Relaxed structures: Fm-3m KH(100) on P63/mmc CuAlO2(10-10)

4 cells of KH(100) on 2 of CuAlO2(10-10), with [001] along [1-210]; the film is strained by +0.8% and +0.4% in the plane and +0.1% along its normal. The learned potential PET-MAD placed the film on the substrate, for up to three pairs of terminations. DFT then relaxed up to 6 Å on each side of the interface, with the rest of the substrate held and the rest of the film rigid, and the same atoms of each slab alone.

The interface (32 Al, 32 Cu, 28 H, 28 K and 64 O atoms), relaxed in r2SCAN+rVV10:
184
Lattice="5.667 0 0 0 11.297 0 0 0 51.84" pbc="T T F"
Cu 0 2.819 6.625
Cu 2.834 2.819 6.625
O 0 0.961 6.654
O 2.833 0.961 6.654
O 2.831 4.678 6.656
O 5.665 4.678 6.656
Al 1.416 0.203 7.473
Al 4.25 0.203 7.473
Al 1.415 5.437 7.472
Al 4.249 5.437 7.472
O 2.831 6.596 8.182
O 5.665 6.596 8.182
O 2.833 10.343 8.184
O 5.666 10.343 8.184
Cu 2.831 8.469 8.282
Cu 5.665 8.469 8.282
O 1.417 0.965 9.16
O 4.251 0.965 9.16
Cu 1.416 2.822 9.158
Cu 4.249 2.822 9.158
O 1.416 4.679 9.161
O 4.249 4.679 9.161
Al 2.833 5.67 9.918
Al 5.666 5.67 9.918
Al 0 11.273 9.919
Al 2.833 11.273 9.919
O 1.416 6.624 10.732
O 4.25 6.624 10.732
Cu 1.418 8.472 10.723
Cu 4.251 8.472 10.723
O 1.417 10.319 10.733
O 4.251 10.319 10.733
O 0 0.956 11.564
O 2.834 0.956 11.564
Cu 0.001 2.824 11.561
Cu 2.834 2.824 11.561
O 2.833 4.691 11.564
O 5.666 4.691 11.564
Al 1.417 0 12.381
Al 4.25 0 12.381
Al 1.417 5.649 12.381
Al 4.25 5.649 12.381
O 0 6.611 13.199
O 2.834 6.611 13.199
Cu 0 8.473 13.199
Cu 2.834 8.473 13.199
O 0 10.334 13.199
O 2.834 10.334 13.199
O 1.417 0.963 14.017
O 4.25 0.963 14.017
Cu 1.417 2.824 14.017
Cu 4.25 2.824 14.017
O 1.417 4.686 14.017
O 4.25 4.686 14.017
Al 0 0 14.835
Al 2.834 0 14.835
Al 0 5.649 14.835
Al 2.834 5.649 14.835
O 1.417 6.611 15.653
O 4.25 6.611 15.653
Cu 1.417 8.473 15.653
Cu 4.25 8.473 15.653
O 1.417 10.334 15.653
O 4.25 10.334 15.653
O 0 0.963 16.471
O 2.834 0.963 16.471
Cu 0 2.824 16.471
Cu 2.834 2.824 16.471
O 0 4.686 16.471
O 2.834 4.686 16.471
Al 1.417 0 17.289
Al 4.25 0 17.289
Al 1.417 5.649 17.289
Al 4.25 5.649 17.289
O 0 6.611 18.107
O 2.834 6.611 18.107
Cu 0 8.473 18.107
Cu 2.834 8.473 18.107
O 0 10.334 18.107
O 2.834 10.334 18.107
O 1.417 0.963 18.925
O 4.25 0.963 18.925
Cu 1.417 2.824 18.925
Cu 4.25 2.824 18.925
O 1.417 4.686 18.925
O 4.25 4.686 18.925
Al 0 0 19.743
Al 2.834 0 19.743
Al 0 5.649 19.743
Al 2.834 5.649 19.743
O 1.414 6.606 20.559
O 4.245 6.606 20.561
Cu 1.414 8.474 20.563
Cu 4.244 8.474 20.558
O 1.415 10.343 20.562
O 4.245 10.341 20.564
O 2.83 0.977 21.389
O 5.656 0.978 21.389
Cu 2.83 2.827 21.396
Cu 5.657 2.827 21.393
O 2.829 4.677 21.392
O 5.657 4.676 21.391
Al 1.411 0.035 22.203
Al 4.237 0.028 22.209
Al 1.41 5.625 22.202
Al 4.236 5.628 22.209
Cu 2.835 8.481 22.945
Cu 5.647 8.478 22.941
O 2.817 6.628 22.977
O 5.657 6.626 22.956
O 2.817 10.332 22.984
O 5.659 10.331 22.961
Cu 1.405 2.835 23.809
Cu 4.239 2.832 23.834
O 1.405 0.967 23.895
O 4.236 0.959 23.939
O 1.405 4.703 23.903
O 4.234 4.704 23.937
Al 5.654 5.85 24.619
Al 5.655 11.11 24.62
Al 2.797 5.878 24.668
Al 2.8 11.098 24.673
Cu 4.277 8.479 25.384
O 1.369 6.561 25.516
O 4.243 6.628 25.451
O 4.243 10.333 25.458
O 1.373 10.429 25.529
Cu 1.083 8.487 26.1
H 0.535 8.552 27.667
H 0.282 2.942 27.926
K 0.338 0.072 28.011
K 0.318 5.801 28.038
K 3.121 2.963 28.142
H 3.145 0.206 28.343
K 3.289 8.639 28.267
H 3.137 5.73 28.396
H 0.269 0.083 30.942
K 0.255 2.965 30.9
K 3.104 0.178 31.018
H 3.085 2.962 30.995
H 0.264 5.835 30.972
K 3.099 5.76 31.033
H 3.133 8.626 30.988
K 0.309 8.604 31.062
K 0.265 0.141 33.801
H 3.098 0.141 33.801
H 0.265 2.966 33.801
K 3.098 2.966 33.801
K 0.265 5.79 33.801
H 3.098 5.79 33.801
H 0.265 8.614 33.801
K 3.098 8.614 33.801
H 0.265 0.141 36.615
K 3.098 0.141 36.615
K 0.265 2.966 36.615
H 3.098 2.966 36.615
H 0.265 5.79 36.615
K 3.098 5.79 36.615
K 0.265 8.614 36.615
H 3.098 8.614 36.615
K 0.265 0.141 39.429
H 3.098 0.141 39.429
H 0.265 2.966 39.429
K 3.098 2.966 39.429
K 0.265 5.79 39.429
H 3.098 5.79 39.429
H 0.265 8.614 39.429
K 3.098 8.614 39.429
H 0.263 0.144 42.24
K 3.107 0.149 42.235
K 0.274 2.973 42.235
H 3.096 2.968 42.24
H 0.263 5.792 42.24
K 3.107 5.797 42.235
K 0.274 8.622 42.235
H 3.096 8.617 42.24
K 0.263 0.14 45.048
H 3.09 0.136 45.003
H 0.257 2.961 45.003
K 3.096 2.965 45.048
K 0.263 5.789 45.048
H 3.09 5.785 45.003
H 0.257 8.609 45.003
K 3.096 8.613 45.048

The strained slab of Fm-3m KH(100) alone (28 H and 28 K atoms), relaxed in r2SCAN+rVV10:
56
Lattice="5.667 0 0 0 11.297 0 0 0 30.24" pbc="T T F"
K 0.131 0.179 6.695
H 2.958 0.182 6.732
H 0.131 2.998 6.734
K 2.968 3.006 6.691
K 0.13 5.827 6.697
H 2.961 5.827 6.732
H 0.118 8.65 6.738
K 2.962 8.656 6.695
H 0.127 0.183 9.505
K 2.966 0.188 9.509
K 0.141 3.006 9.516
H 2.967 3.013 9.506
H 0.134 5.832 9.5
K 2.969 5.834 9.508
K 0.134 8.656 9.518
H 2.957 8.661 9.504
K 0.134 0.178 12.302
H 2.967 0.178 12.302
H 0.134 3.002 12.302
K 2.967 3.002 12.302
K 0.134 5.826 12.302
H 2.967 5.826 12.302
H 0.134 8.651 12.302
K 2.967 8.651 12.302
H 0.134 0.178 15.116
K 2.967 0.178 15.116
K 0.134 3.002 15.116
H 2.967 3.002 15.116
H 0.134 5.826 15.116
K 2.967 5.826 15.116
K 0.134 8.651 15.116
H 2.967 8.651 15.116
K 0.134 0.178 17.93
H 2.967 0.178 17.93
H 0.134 3.002 17.93
K 2.967 3.002 17.93
K 0.134 5.826 17.93
H 2.967 5.826 17.93
H 0.134 8.651 17.93
K 2.967 8.651 17.93
H 0.132 0.18 20.742
K 2.976 0.185 20.737
K 0.143 3.01 20.737
H 2.965 3.005 20.742
H 0.132 5.829 20.742
K 2.976 5.834 20.737
K 0.143 8.658 20.737
H 2.965 8.653 20.742
K 0.132 0.177 23.549
H 2.959 0.173 23.505
H 0.126 2.997 23.505
K 2.965 3.001 23.549
K 0.132 5.825 23.549
H 2.959 5.821 23.505
H 0.126 8.646 23.505
K 2.965 8.65 23.549
